Relaxed structures from a DFT study of interstitial Zr in Al3Zr (I4/mmm)

They can include metastable forms and reference structures, such as a clean host or a free molecule. Learned potentials proposed many of the starting structures, and made any amorphous part.

A periodic cell (Al96Zr33), relaxed in r2SCAN:
129
Lattice="8.0032 -8.0032 0 -8.0032 -8.0032 0 0 0 -17.2244" pbc="T T T"
Al 0.019 -14.02 -17.215
Al 2.014 -12.025 -17.215
Al -6.017 -7.984 -17.215
Al 2.014 -7.984 -17.215
Al -4.022 -5.989 -17.215
Al 0.019 -5.989 -17.215
Al 3.981 -6.017 -17.215
Al 1.986 -4.022 -17.215
Al -2.002 -10.005 -16.222
Zr -3.942 -11.945 -15.163
Zr -0.061 -11.945 -15.164
Zr -3.943 -8.064 -15.163
Zr -0.061 -8.064 -15.164
Zr 4.003 -8.006 -15.169
Zr -4 -4 -15.169
Zr -0.003 -4 -15.169
Zr -0.003 -0.003 -15.169
Al 2.018 -10.005 -15.088
Al -6.003 -6.003 -15.065
Al -2.002 -5.985 -15.088
Al 2 -6.003 -15.065
Al 6.002 -6.021 -15.088
Al -2.002 -2.001 -15.066
Al 1.982 -2.001 -15.088
Al -2.002 -10.005 -13.831
Al 0.034 -14.027 -12.908
Al 2.021 -12.04 -12.908
Al 4.003 -10.005 -12.912
Al -6.025 -7.969 -12.908
Al 2.021 -7.969 -12.908
Al 6.002 -8.006 -12.912
Al -4.037 -5.982 -12.908
Al 0.034 -5.982 -12.908
Al 3.966 -6.024 -12.908
Al -2.002 -4 -12.912
Al 1.979 -4.037 -12.908
Al -0.003 -2.001 -12.912
Al -2.002 -12.276 -12.813
Al -4.273 -10.005 -12.813
Al 0.27 -10.005 -12.813
Al -2.002 -7.733 -12.813
Al 4.002 -8.005 -10.76
Al -4.001 -4 -10.76
Al -0.003 -4 -10.76
Al -0.003 -0.002 -10.76
Al 0.011 -12.017 -10.722
Zr -2.002 -10.005 -10.716
Al -4.014 -7.992 -10.722
Al 0.011 -7.992 -10.722
Al 3.989 -4.014 -10.722
Zr -2.002 -2.001 -10.655
Zr 2.013 -10.005 -10.629
Zr -6.003 -6.003 -10.635
Zr -2.002 -5.99 -10.629
Zr 2 -6.003 -10.635
Zr 6.001 -6.016 -10.629
Zr 1.987 -2.001 -10.629
Al -0.002 -14.006 -8.598
Al -2.002 -11.988 -8.603
Al 2 -12.004 -8.598
Al -3.986 -10.005 -8.603
Al -0.018 -10.005 -8.603
Al 4.006 -10.005 -8.601
Al -6.003 -8.005 -8.598
Al -2.002 -8.021 -8.603
Al 1.999 -8.005 -8.598
Al 6.001 -8.009 -8.601
Al -4.001 -6.003 -8.598
Al -0.002 -6.003 -8.598
Al 4.002 -6.003 -8.598
Al -2.002 -3.997 -8.601
Al 2 -4.001 -8.598
Al -0.006 -2.001 -8.601
Zr 1.998 -10.005 -6.562
Zr -6.003 -6.003 -6.581
Zr -2.002 -6.005 -6.562
Zr 2 -6.003 -6.581
Zr 6.001 -6.001 -6.562
Zr -2.002 -2.001 -6.568
Zr 2.002 -2.001 -6.562
Al 0.002 -12.008 -6.455
Zr -2.002 -10.005 -6.505
Al -4.006 -8.001 -6.455
Al 0.002 -8.001 -6.455
Al 3.997 -4.005 -6.455
Al 4.001 -8.005 -6.438
Al -4.002 -4.002 -6.438
Al -0.002 -4.002 -6.438
Al -0.002 -0.001 -6.438
Al 0.013 -14.024 -4.325
Al -2.002 -12.064 -4.323
Al 2.018 -12.019 -4.325
Al -4.061 -10.005 -4.323
Al 0.058 -10.005 -4.323
Al 4.018 -10.005 -4.316
Al -6.022 -7.99 -4.325
Al 2.018 -7.99 -4.325
Al 6.001 -8.021 -4.316
Al -2.002 -7.945 -4.323
Al -4.016 -5.985 -4.325
Al 0.013 -5.985 -4.325
Al 3.987 -6.021 -4.325
Al -2.002 -3.985 -4.316
Al 1.982 -4.016 -4.325
Al -0.018 -2.001 -4.316
Zr -2.002 -10.005 -2.258
Al 2.027 -10.005 -2.246
Al -6.003 -6.003 -2.162
Al -2.002 -5.976 -2.246
Al 2 -6.003 -2.162
Al 6.001 -6.03 -2.246
Al -2.002 -2.001 -2.158
Al 1.973 -2.001 -2.246
Zr 0.084 -12.09 -2.092
Zr 4.008 -8.011 -2.056
Zr -4.088 -7.919 -2.092
Zr 0.084 -7.919 -2.092
Zr 3.916 -4.087 -2.092
Zr -3.995 -3.995 -2.056
Zr -0.008 -3.995 -2.056
Zr -0.009 -0.008 -2.056
Al -2.002 -12.224 -0.149
Al -4.221 -10.005 -0.149
Al 0.218 -10.005 -0.149
Al -2.002 -7.785 -0.15
Al 3.995 -10.005 -0.004
Al 6.001 -7.998 -0.004
Al -2.002 -4.008 -0.004
Al 0.005 -2.001 -0.004

A periodic cell (Al96Zr33), relaxed in r2SCAN:
129
Lattice="8.0032 -8.0032 0 -8.0032 -8.0032 0 0 0 -17.2244" pbc="T T T"
Zr -0.001 -12.005 -15.182
Zr -4.001 -8.004 -15.182
Zr -0.001 -8.004 -15.164
Zr 4 -8.004 -15.182
Zr -4.002 -4.002 -15.176
Zr -0.001 -4.003 -15.182
Zr 4.001 -4.002 -15.176
Zr -0.001 -0.001 -15.193
Al -2.008 -10.011 -15.081
Al 2.006 -10.011 -15.081
Al -6.003 -6.003 -15.065
Al -2.007 -5.997 -15.081
Al 2.006 -5.997 -15.081
Al 6.002 -6.003 -15.065
Al -2.002 -2.001 -15.065
Al 2 -2.001 -15.065
Al -0.001 -10.101 -12.977
Al -2.097 -8.004 -12.977
Al 2.096 -8.004 -12.977
Al -0.001 -5.907 -12.977
Al -0.001 -14.023 -12.936
Al -2.018 -12.013 -12.919
Al 2.016 -12.013 -12.919
Al -4.01 -10.021 -12.919
Al 4.008 -10.021 -12.919
Al -6.02 -8.004 -12.937
Al 6.018 -8.004 -12.936
Al -4.01 -5.987 -12.919
Al 4.008 -5.987 -12.919
Al -2.018 -3.995 -12.919
Al 2.016 -3.995 -12.919
Al -0.001 -1.985 -12.936
Al -0.001 -8.004 -11.385
Al -0.001 -12.046 -10.88
Al -4.043 -8.004 -10.88
Al 4.042 -8.004 -10.88
Al -0.001 -3.962 -10.88
Al -4.002 -4.003 -10.786
Al 4.001 -4.002 -10.786
Al -0.001 -0.001 -10.767
Zr -6.018 -6.018 -10.683
Zr 6.016 -6.017 -10.683
Zr -1.987 -1.987 -10.683
Zr 1.986 -1.987 -10.683
Zr -1.961 -9.964 -10.607
Zr 1.96 -9.964 -10.607
Zr -1.961 -6.044 -10.607
Zr 1.96 -6.043 -10.607
Al -0.001 -13.958 -8.612
Al -2.093 -12.053 -8.612
Al 2.092 -12.053 -8.612
Al -0.001 -10.584 -8.612
Al -4.05 -10.097 -8.612
Al 4.048 -10.097 -8.612
Al -5.955 -8.004 -8.612
Al -2.581 -8.004 -8.612
Zr -0.001 -8.004 -8.612
Al 2.58 -8.004 -8.612
Al 5.953 -8.004 -8.612
Al -4.05 -5.911 -8.612
Al 4.049 -5.911 -8.612
Al -0.001 -5.423 -8.612
Al -2.094 -3.955 -8.612
Al 2.092 -3.955 -8.612
Al -0.001 -2.05 -8.612
Zr -1.961 -9.964 -6.618
Zr 1.96 -9.964 -6.618
Zr -1.961 -6.044 -6.618
Zr 1.96 -6.043 -6.618
Zr -6.018 -6.018 -6.542
Zr 6.016 -6.017 -6.542
Zr -1.987 -1.987 -6.542
Zr 1.986 -1.987 -6.542
Al -0.001 -0.001 -6.458
Al -4.002 -4.003 -6.439
Al 4.001 -4.002 -6.439
Al -0.001 -12.046 -6.345
Al -4.043 -8.004 -6.345
Al 4.042 -8.004 -6.345
Al -0.001 -3.962 -6.345
Al -0.001 -8.004 -5.839
Al -0.001 -14.023 -4.288
Al -2.018 -12.013 -4.305
Al 2.016 -12.013 -4.305
Al -4.01 -10.021 -4.305
Al 4.008 -10.021 -4.305
Al -6.02 -8.004 -4.288
Al 6.018 -8.004 -4.288
Al -4.01 -5.987 -4.305
Al 4.008 -5.987 -4.305
Al -2.018 -3.995 -4.305
Al 2.016 -3.995 -4.305
Al -0.001 -1.985 -4.288
Al -0.001 -10.101 -4.248
Al -2.098 -8.004 -4.248
Al 2.096 -8.004 -4.248
Al -0.001 -5.907 -4.248
Al -6.003 -6.003 -2.159
Al 6.002 -6.003 -2.159
Al -2.002 -2.001 -2.159
Al 2 -2.001 -2.159
Al -2.008 -10.011 -2.143
Al 2.006 -10.011 -2.143
Zr -0.001 -8.004 -2.06
Al -2.008 -5.997 -2.143
Al 2.006 -5.997 -2.143
Zr -0.001 -12.005 -2.043
Zr -4.001 -8.004 -2.043
Zr 4 -8.004 -2.042
Zr -4.002 -4.002 -2.048
Zr -0.001 -4.003 -2.042
Zr 4.001 -4.002 -2.048
Zr -0.001 -0.001 -2.031
Al -0.001 -14.007 0
Al -2.003 -12.007 0
Al 2.001 -12.007 0
Al -4.004 -10.006 0
Al -0.001 -9.999 0
Al 4.002 -10.006 0
Al -6.003 -8.004 0
Al -1.996 -8.004 0
Al 1.994 -8.004 0
Al 6.002 -8.004 0
Al -4.004 -6.002 0
Al -0.001 -6.009 0
Al 4.002 -6.002 0
Al -2.003 -4.001 0
Al 2.001 -4.001 0
Al -0.001 -2.002 0

A periodic cell (Al96Zr33), relaxed in r2SCAN:
129
Lattice="8.0032 -8.0032 0 -8.0032 -8.0032 0 0 0 -17.2244" pbc="T T T"
Al -4.003 -9.993 -17.19
Al -6.003 -8.042 -17.201
Al 0.001 -1.99 -17.191
Al 2.001 -6.01 -16.179
Zr -0.066 -15.926 -15.163
Zr 0 -12.004 -15.177
Zr 4.001 -12.004 -15.177
Zr 0.066 -7.956 -15.169
Zr 3.936 -7.956 -15.169
Zr -3.935 -7.923 -15.163
Zr 0.012 -4.144 -15.156
Zr 3.99 -4.144 -15.156
Al -1.99 -14.004 -15.103
Al 2.001 -14.001 -15.083
Al -2.013 -10.006 -15.094
Al 2.001 -10.033 -15.101
Al -2.012 -6 -15.102
Al -1.988 -2.003 -15.094
Zr -6.002 -9.98 -14.89
Al 2.001 -6.06 -13.805
Al -0.016 -13.982 -12.907
Al -1.97 -11.98 -12.905
Al 2.001 -11.999 -12.916
Al -3.916 -9.988 -12.893
Al -0.039 -10.036 -12.914
Al 4.04 -10.036 -12.914
Al -2.008 -8.029 -12.903
Al 6.009 -8.029 -12.903
Al -6.003 -7.903 -12.895
Al -3.986 -5.979 -12.907
Al -2.032 -3.977 -12.905
Al -0.086 -1.985 -12.893
Al 2.001 -8.316 -12.813
Al -0.273 -5.997 -12.8
Al 4.275 -5.997 -12.801
Al 2.001 -3.824 -12.759
Al -0.002 -12.006 -10.76
Al -4 -4.003 -10.76
Al -0.006 -15.995 -10.747
Zr 2.001 -14.002 -10.651
Al -3.986 -11.995 -10.704
Zr -6.003 -9.977 -10.677
Al -3.997 -7.992 -10.748
Al -0.013 -8.02 -10.732
Al 4.015 -8.02 -10.732
Zr 2.001 -6.007 -10.71
Al -0.015 -3.992 -10.704
Zr -1.989 -14.005 -10.612
Zr -2.004 -10.004 -10.642
Zr 2.001 -10.024 -10.622
Zr -2.013 -6.002 -10.612
Zr -1.998 -2.001 -10.642
Al 0.007 -14.005 -8.595
Al -2.002 -12 -8.594
Al 2.001 -12.01 -8.591
Al -4.009 -10.001 -8.6
Al -0.002 -10.004 -8.592
Al 4.004 -10.004 -8.592
Al -6.003 -8.002 -8.601
Al -2.001 -8.007 -8.594
Al 2.001 -7.998 -8.605
Al 6.003 -8.007 -8.595
Al -4.009 -6.002 -8.595
Al 0.012 -6.004 -8.607
Al 3.99 -6.004 -8.607
Al -2 -3.997 -8.594
Al 2.001 -4.001 -8.613
Al 0.007 -1.998 -8.6
Zr -2.004 -10.004 -6.569
Zr 2.001 -10.003 -6.562
Zr -6.003 -6.004 -6.563
Zr -1.999 -6.002 -6.571
Zr 2.001 -6.001 -6.566
Zr 6 -6.002 -6.571
Zr -1.998 -2.001 -6.569
Zr 2.001 -2 -6.564
Al 0 -12.005 -6.439
Al -4.003 -8.002 -6.442
Al 0.001 -8.004 -6.444
Al 4 -8.004 -6.444
Al -4.002 -4.001 -6.439
Al 0.003 -4.002 -6.449
Al 3.999 -4.002 -6.449
Al 0.001 0.001 -6.443
Al 0.01 -14.007 -4.322
Al -2.004 -11.998 -4.324
Al 2.001 -12.014 -4.32
Al -3.999 -10.002 -4.319
Al -0.006 -10.007 -4.322
Al 4.008 -10.007 -4.322
Al -6.003 -7.992 -4.316
Al -2.006 -8.01 -4.325
Al 2.001 -7.997 -4.322
Al 6.008 -8.01 -4.325
Al -4.012 -6.004 -4.322
Al 0.01 -6.001 -4.324
Al 3.991 -6.001 -4.324
Al -1.998 -3.995 -4.324
Al 2.001 -4.009 -4.318
Al -0.003 -1.999 -4.319
Al -1.984 -14.006 -2.276
Al -2.018 -6.003 -2.275
Al -6.003 -9.982 -2.227
Al -2.006 -10.005 -2.183
Al 2.001 -10.025 -2.249
Al -6.003 -6.002 -2.168
Al -1.996 -2.002 -2.184
Zr 0 -16 -2.064
Zr -3.991 -11.993 -2.088
Zr -0.001 -12.007 -2.063
Zr -4.002 -7.997 -2.064
Zr -0.016 -8.021 -2.091
Zr 4.018 -8.021 -2.091
Al 2.001 -6.004 -2.109
Zr -4.001 -4.003 -2.063
Zr -0.011 -3.99 -2.088
Al 2.001 -8.238 -0.113
Al -0.227 -6.015 -0.124
Al 4.229 -6.015 -0.124
Al 2.001 -3.747 -0.074
Al -0.009 -13.997 -0.023
Al -1.999 -11.965 -0.013
Al 2.001 -11.981 -0.014
Al -0.022 -10.013 -0.008
Al 4.024 -10.014 -0.008
Al -2.002 -8.049 -0.016
Al 6.004 -8.049 -0.016
Al -3.993 -5.993 -0.023
Al -2.002 -3.962 -0.013

A periodic cell (Al96Zr33), relaxed in r2SCAN:
129
Lattice="8.0032 -8.0032 0 -8.0032 -8.0032 0 0 0 -17.2244" pbc="T T T"
Al 0 -14.01 -17.203
Al -2.005 -12.002 -17.204
Al 2.005 -12.002 -17.204
Al -4.008 -10.003 -17.207
Al 0 -9.992 -17.22
Al 4.008 -10.003 -17.207
Al -6.008 -8.004 -17.208
Al -1.996 -7.999 -17.222
Al 1.996 -7.999 -17.222
Al 6.008 -8.004 -17.208
Al -3.998 -5.998 -17.207
Al 3.998 -5.998 -17.207
Al -2.001 -3.996 -17.208
Al 2.001 -3.996 -17.208
Al 0 -1.992 -17.207
Zr 0 -16.004 -15.176
Zr 0 -11.999 -15.188
Zr -4.004 -7.997 -15.182
Zr 0 -7.995 -15.195
Zr 4.005 -7.997 -15.182
Zr -3.996 -3.998 -15.183
Zr 0 -3.998 -15.187
Zr 3.997 -3.998 -15.183
Al -2.003 -9.993 -15.073
Al 2.003 -9.993 -15.073
Al -6 -6.002 -15.059
Al -1.998 -6 -15.058
Al 1.998 -6 -15.058
Al 6.001 -6.002 -15.059
Al -6.005 -9.999 -15.048
Al 6.006 -9.999 -15.048
Al 0 -14.055 -12.964
Al -2.065 -12.008 -12.982
Al 2.065 -12.008 -12.982
Al 0 -9.928 -12.992
Al -4.036 -9.993 -12.937
Al 4.036 -9.993 -12.937
Al -6.007 -7.989 -12.927
Al -1.992 -7.994 -12.939
Al 1.992 -7.994 -12.939
Al 6.007 -7.989 -12.927
Al -3.995 -6.005 -12.933
Al 0 -6.016 -12.933
Al 3.995 -6.005 -12.933
Al -1.986 -4.004 -12.936
Al 1.986 -4.004 -12.936
Al 0 -1.983 -12.924
Al 0 -11.993 -11.227
Al 0 -15.973 -10.768
Zr -2.098 -10.039 -10.79
Zr 2.098 -10.039 -10.791
Al -4.039 -7.987 -10.835
Al 4.039 -7.987 -10.835
Al -3.943 -4.023 -10.792
Al 0 -3.994 -10.839
Al 3.943 -4.023 -10.792
Zr -1.996 -13.969 -10.671
Zr 1.996 -13.969 -10.671
Zr -1.993 -6.01 -10.706
Zr 1.993 -6.01 -10.706
Zr -1.977 -1.986 -10.672
Zr 1.977 -1.986 -10.672
Al 0 -8.077 -10.605
Zr 0 -10.479 -8.793
Al -2.149 -8.085 -8.739
Al 2.149 -8.085 -8.739
Al 0 -5.846 -8.707
Al 0 -13.84 -8.609
Al -2.282 -12.022 -8.595
Al 2.282 -12.022 -8.595
Al -4.043 -9.994 -8.615
Al 4.043 -9.994 -8.615
Al -6.028 -7.979 -8.618
Al 6.028 -7.979 -8.618
Al -3.966 -6.032 -8.615
Al 3.966 -6.032 -8.615
Al -2.03 -4.014 -8.612
Al 2.03 -4.014 -8.612
Al 0 -2.023 -8.616
Al 0 -8.101 -7.507
Zr -1.98 -1.99 -6.556
Zr 1.98 -1.99 -6.556
Zr -1.984 -9.968 -6.478
Zr 1.984 -9.968 -6.478
Al -4.025 -8.005 -6.488
Al 4.025 -8.005 -6.488
Zr -1.925 -6.085 -6.537
Zr 1.926 -6.085 -6.537
Zr -5.992 -6 -6.546
Zr 5.992 -6 -6.546
Al -3.957 -4.018 -6.463
Al 0 -3.992 -6.48
Al 3.957 -4.018 -6.463
Al 0 -15.985 -6.449
Al 0 -12.011 -6.275
Al 0 -7.999 -5.143
Al 0 -14.028 -4.275
Al -2.04 -12.031 -4.27
Al 2.04 -12.031 -4.27
Al -4.032 -10.041 -4.297
Al 4.032 -10.041 -4.297
Al -5.997 -7.996 -4.298
Al 5.997 -7.996 -4.298
Al -4.025 -5.964 -4.291
Al 4.025 -5.964 -4.291
Al -2.026 -3.976 -4.289
Al 2.026 -3.976 -4.289
Al 0 -1.99 -4.299
Al -2.29 -8.002 -4.186
Al 2.29 -8.002 -4.186
Al 0 -5.717 -4.189
Al 0 -10.258 -4.131
Al -6.004 -10 -2.147
Al -2.016 -10.015 -2.099
Al 2.016 -10.015 -2.099
Al 6.004 -10 -2.147
Zr 0 -7.999 -2.08
Al -6.004 -6.004 -2.142
Al -2.014 -5.986 -2.113
Al 2.014 -5.986 -2.113
Al 6.004 -6.004 -2.142
Zr 0 -12.026 -1.99
Zr -8.003 -8.002 -2.028
Zr -4.022 -8 -2.008
Zr 4.022 -8 -2.008
Zr -4 -3.999 -2.019
Zr 0 -3.981 -2.009
Zr 4 -3.999 -2.019
Al 0 -6.004 0.001

A periodic cell (Al96Zr33), relaxed in r2SCAN:
129
Lattice="8.0032 -8.0032 0 -8.0032 -8.0032 0 0 0 -17.2244" pbc="T T T"
Al -0.003 -13.998 -17.206
Al -1.994 -12.007 -17.205
Al 1.994 -12.005 -17.207
Al -4.002 -10.005 -17.206
Al 0.001 -10.013 -17.206
Al 4.004 -10.005 -17.206
Al -6.005 -8.004 -17.206
Al -2.002 -8.004 -17.206
Al 2.007 -8.005 -17.205
Al 6.001 -8.004 -17.206
Al -4.002 -6.003 -17.206
Al 0.001 -5.994 -17.22
Al 4.005 -6.003 -17.206
Al -1.994 -4.002 -17.22
Al 1.993 -4.003 -17.22
Al -0.003 -2.012 -17.22
Zr 0 -12.004 -15.175
Zr -4.007 -8.004 -15.195
Zr 0.004 -8.003 -15.195
Zr 4.006 -8.005 -15.186
Zr -4 -4.004 -15.182
Zr -0.001 -4.005 -15.18
Zr 4.002 -4.002 -15.182
Zr -0.004 -0.003 -15.187
Al -2 -6.007 -15.053
Al 2.003 -6.005 -15.054
Al -2 -2.005 -15.055
Al 1.996 -2.002 -15.056
Al -2 -14.005 -15.046
Al 1.996 -14.008 -15.049
Al -2 -10.001 -15.047
Al 2.004 -10.003 -15.046
Al -1.998 -8.007 -12.962
Al 0.001 -13.999 -12.934
Al -1.992 -12.013 -12.928
Al 1.992 -12.005 -12.933
Al -4.011 -9.995 -12.945
Al 0.011 -9.997 -12.933
Al 3.999 -9.998 -12.937
Al -6.009 -8.004 -12.942
Al 2.008 -8.007 -12.934
Al 5.998 -8.004 -12.934
Al -4.019 -6.013 -12.945
Al 0.012 -6.014 -12.94
Al 4.004 -6.012 -12.939
Al -1.995 -3.997 -12.933
Al 1.992 -4.005 -12.938
Al 0 -2.01 -12.938
Al -0.002 -15.99 -10.865
Al 4.007 -4.018 -10.85
Al 0.01 -12.017 -10.771
Al 3.971 -11.994 -10.844
Zr -2.004 -10.055 -10.75
Al -3.999 -8.005 -10.822
Al -0.018 -8.023 -10.791
Al 4.005 -8.007 -10.797
Zr -2.02 -5.972 -10.778
Zr -1.998 -14.007 -10.669
Zr 1.985 -14.002 -10.683
Zr -6.002 -9.996 -10.712
Zr 2.011 -10.008 -10.682
Zr 5.991 -9.991 -10.697
Zr 2.03 -6.017 -10.714
Al 0.012 -3.994 -10.719
Al -0.003 -6.174 -8.729
Al -2.192 -4.021 -8.722
Al 2.204 -4.012 -8.723
Al 0.011 -1.77 -8.717
Al 0.004 -14.031 -8.619
Al -2.011 -11.996 -8.619
Al 2.004 -12.002 -8.619
Al -4.003 -10.036 -8.606
Al -0.009 -10.002 -8.619
Al 3.996 -9.983 -8.615
Al -5.897 -8.004 -8.612
Zr -2.065 -8.012 -8.62
Al 1.987 -8.008 -8.617
Al 5.971 -8 -8.613
Al -4.016 -5.978 -8.611
Al 4.002 -6.031 -8.615
Al 0.005 -3.98 -7.497
Zr -1.997 -14.005 -6.559
Al -0.002 -15.987 -6.468
Zr 1.982 -13.999 -6.545
Al 0.011 -12.015 -6.458
Al 3.97 -11.994 -6.487
Zr -2.001 -10.055 -6.478
Zr 2.011 -10.007 -6.548
Al -4 -8.007 -6.453
Al -0.014 -8.021 -6.531
Al 4.003 -8.003 -6.474
Zr -1.937 -5.897 -6.47
Zr 1.954 -5.942 -6.531
Al 4.009 -4.018 -6.489
Zr -1.945 -2.057 -6.548
Zr 1.922 -2.07 -6.527
Al 0.007 -4.004 -5.129
Al 0.001 -14.004 -4.293
Al -1.999 -12.012 -4.298
Al 1.999 -12.005 -4.294
Al -3.987 -9.957 -4.279
Al 0.011 -9.991 -4.292
Al 3.975 -9.963 -4.289
Al -5.974 -7.977 -4.288
Al -2.036 -8.031 -4.265
Al 2.049 -8.03 -4.29
Al 5.965 -7.977 -4.294
Al -4.034 -6.044 -4.286
Al 4.03 -6.044 -4.29
Al 0.011 -6.313 -4.197
Al -2.295 -3.992 -4.202
Al 2.297 -4.007 -4.193
Al -0.005 -1.712 -4.191
Al -1.999 -14.003 -2.146
Al 1.996 -14.006 -2.144
Al -5.992 -9.991 -2.113
Al -1.999 -10.001 -2.143
Al 2.003 -10.005 -2.145
Al 5.988 -9.994 -2.111
Al -2.013 -6.022 -2.117
Al 2.017 -6.018 -2.112
Zr -0.001 -4.005 -2.092
Zr -0.004 -15.99 -2.004
Zr -3.983 -12.005 -2.007
Zr 0 -12.004 -2.032
Zr 3.985 -12.007 -2.009
Zr -4.006 -8.003 -2.006
Zr 0.006 -8.022 -1.996
Zr 4.005 -8.004 -2.014

A periodic cell (Al96Zr33), relaxed in r2SCAN:
129
Lattice="8.0032 -8.0032 0 -8.0032 -8.0032 0 0 0 -17.2244" pbc="T T T"
Al 0 -13.992 -17.221
Al -1.992 -11.997 -17.212
Al 1.991 -11.997 -17.212
Al -4.008 -9.999 -17.2
Al 0 -10.001 -17.198
Al 4.008 -9.999 -17.2
Al -6.006 -7.999 -17.203
Al -2.013 -7.999 -17.19
Al 2.012 -7.999 -17.19
Al 6.005 -7.999 -17.203
Al -4.01 -5.998 -17.202
Al 0 -5.991 -17.194
Al 4.01 -5.998 -17.202
Al -1.996 -3.999 -17.207
Al 1.995 -3.999 -17.207
Al 0 -2.006 -17.203
Zr -4 -12.001 -15.177
Zr 0 -12.001 -15.166
Zr 3.999 -12.001 -15.177
Zr -4.004 -8.004 -15.175
Zr 0 -8.004 -15.164
Zr 4.003 -8.004 -15.175
Zr 0 -3.999 -15.168
Zr 0 0.001 -15.172
Al -1.997 -14.004 -15.052
Al 1.997 -14.004 -15.052
Al -1.999 -10.004 -15.047
Al 1.999 -10.003 -15.047
Al -2.001 -5.998 -15.042
Al 2 -5.998 -15.042
Al -1.999 -2 -15.049
Al 1.999 -2 -15.049
Al 0 -14.002 -12.932
Al -1.992 -12.007 -12.931
Al 1.991 -12.007 -12.931
Al -4.004 -10.001 -12.928
Al 0 -10.014 -12.928
Al 4.004 -10.001 -12.929
Al -6 -8.009 -12.931
Al -2.006 -8.003 -12.93
Al 2.006 -8.003 -12.93
Al 6 -8.009 -12.931
Al -4 -6.007 -12.931
Al 0 -5.995 -12.928
Al 4 -6.007 -12.931
Al -1.991 -4 -12.928
Al 1.991 -4 -12.928
Al 0 -2.011 -12.929
Al 0 -7.987 -10.868
Al -3.984 -4.005 -10.865
Al 3.983 -4.006 -10.865
Al 0 -0.027 -10.859
Al -4.003 -8.007 -10.802
Al 4.003 -8.007 -10.802
Al 0 -4.004 -10.785
Al 0 -12.011 -10.718
Zr -2.014 -9.994 -10.704
Zr 2.014 -9.994 -10.704
Zr -5.989 -6.024 -10.696
Zr -1.997 -6.003 -10.668
Zr 1.997 -6.003 -10.668
Zr 5.989 -6.024 -10.696
Zr -2 -2.009 -10.671
Zr 2 -2.009 -10.671
Al 0 -14.241 -8.728
Al -2.228 -12.014 -8.732
Al 2.228 -12.014 -8.732
Al 0 -9.786 -8.746
Al -3.999 -9.978 -8.612
Al 3.999 -9.978 -8.612
Al -5.976 -8.021 -8.619
Al -2.024 -7.997 -8.62
Al 2.024 -7.997 -8.62
Al 5.976 -8.022 -8.619
Al -3.997 -6.037 -8.62
Al 0 -6.007 -8.624
Al 3.997 -6.037 -8.62
Al -2.027 -4.005 -8.618
Al 2.027 -4.005 -8.618
Al 0 -2 -8.621
Al 0 -12.004 -7.561
Zr -1.933 -13.967 -6.571
Zr 1.933 -13.967 -6.571
Zr -1.963 -10.069 -6.576
Zr 1.963 -10.069 -6.576
Zr -2.013 -5.984 -6.574
Zr 2.012 -5.983 -6.574
Zr -2.002 -2.017 -6.561
Zr 2.002 -2.017 -6.561
Al -4.01 -8.001 -6.479
Al 0 -7.989 -6.524
Al 4.01 -8.001 -6.479
Al 0 -0.046 -6.485
Al -3.991 -4.013 -6.448
Al 0 -4.008 -6.441
Al 3.991 -4.013 -6.449
Al 0 -12.144 -5.204
Al -4.026 -9.969 -4.279
Al 4.026 -9.969 -4.279
Al -5.955 -8.05 -4.302
Al 5.955 -8.05 -4.302
Al -2.125 -7.917 -4.293
Al 2.124 -7.916 -4.293
Al 0 -6.066 -4.309
Al -4.011 -6.004 -4.296
Al 4.011 -6.004 -4.296
Al -1.993 -4.013 -4.294
Al 1.993 -4.013 -4.294
Al 0 -2.018 -4.298
Al 0 -14.375 -4.207
Al -2.231 -11.934 -4.178
Al 2.231 -11.935 -4.178
Zr 0 -9.742 -4.189
Zr 0 -12.028 -2.086
Al -2.01 -9.974 -2.071
Al 2.009 -9.974 -2.071
Al -5.992 -6.016 -2.126
Al -2.025 -5.98 -2.136
Al 2.024 -5.98 -2.136
Al 5.992 -6.017 -2.126
Al -1.996 -2.006 -2.14
Al 1.996 -2.006 -2.14
Zr -4.026 -7.987 -2.01
Zr 4.025 -7.987 -2.01
Zr 0 -7.919 -1.962
Zr -3.983 -3.995 -2.007
Zr 0 -4.01 -2.039
Zr 3.982 -3.995 -2.007
Zr 0 -0.03 -2.007
